Relaxed point defects in LaYCu6Rh4Ga4O24 (P2/m)

Each is one defect in a periodic cell, named by the atoms that it adds and removes. Nearby atoms may have rearranged, and its site needn't be the most stable one. Unless it was free, the lattice is the bulk crystal's, which may come from another functional.

One Cu vacancy (Cu11Ga8La2O48Rh8Y2, net moment 2.9 μB), relaxed in r2SCAN:
79
Lattice="-7.2968 0 -7.345 7.3701 -7.3292 -0.0606 -14.5935 -14.6584 -14.6901" pbc="T T T"
O -19.611 -14.649 -20.806
Ga -16.352 -16.541 -20.206
O -12.102 -20.581 -18.394
Cu -14.557 -14.693 -18.393
O -17.014 -13.252 -18.384
Y -10.937 -18.323 -18.302
O -16.012 -10.994 -17.191
O -12.879 -18.323 -17.106
O -14.581 -15.928 -16.982
O -14.544 -13.412 -17.028
Ga -12.762 -16.541 -16.58
Rh -16.403 -12.829 -16.526
O -10.851 -19.586 -16.109
O -10.851 -17.06 -16.109
O -12.298 -14.678 -15.988
O -8.462 -19.696 -14.731
O -8.462 -16.95 -14.731
Cu -10.909 -14.674 -14.72
O -13.319 -12.355 -14.726
Cu -14.582 -10.994 -14.707
O -13.319 -9.633 -14.726
O -9.519 -14.678 -13.453
O -12.314 -7.338 -13.461
O -10.899 -12.241 -13.331
O -10.899 -9.746 -13.331
Ga -9.099 -12.82 -12.857
Rh -5.414 -12.829 -12.915
Ga -9.099 -9.167 -12.857
Rh -12.749 -12.769 -12.848
Rh -12.749 -9.219 -12.848
O -7.236 -15.928 -12.459
O -7.273 -13.412 -12.413
O -5.679 -18.323 -12.259
O -8.641 -10.994 -12.31
O -4.803 -13.252 -11.057
O -4.805 -16.065 -11.049
Cu -7.26 -10.994 -11.048
O -9.717 -8.736 -11.039
Cu -10.945 -7.329 -11.018
O -9.715 -5.923 -11.047
O -5.88 -10.994 -9.786
O -8.841 -3.665 -9.837
O -7.247 -8.576 -9.683
O -7.284 -6.059 -9.637
Ga -5.421 -12.82 -9.239
Rh -1.772 -12.769 -9.247
Rh -9.106 -9.158 -9.181
Ga -5.421 -9.167 -9.239
Rh -1.772 -9.219 -9.247
O -3.621 -12.241 -8.765
O -3.621 -9.746 -8.765
O -2.206 -14.649 -8.635
O -5.001 -7.309 -8.643
O -1.201 -12.355 -7.37
Cu -3.612 -10.994 -7.375
Cu 0.062 -10.994 -7.388
O -1.201 -9.633 -7.37
Cu -3.612 -7.313 -7.375
O -6.058 -5.038 -7.364
O -6.058 -2.292 -7.364
La -7.297 -7.329 -7.345
O -2.222 -7.309 -6.108
O -3.67 -4.927 -5.987
O -3.67 -2.402 -5.987
Rh 1.883 -9.158 -5.57
Ga -1.759 -5.447 -5.515
O 0.024 -8.576 -5.068
O 0.061 -6.059 -5.114
O -1.641 -3.665 -4.99
O 1.492 -10.994 -4.905
Y -3.583 -3.665 -3.794
O 2.494 -8.736 -3.712
Cu 0.037 -7.295 -3.703
O -2.419 -1.406 -3.702
Cu -3.648 0 -3.673
Ga 1.832 -5.447 -1.89
O 5.09 -7.338 -1.29
Cu 3.685 -3.665 -0.03
La 0 0 0
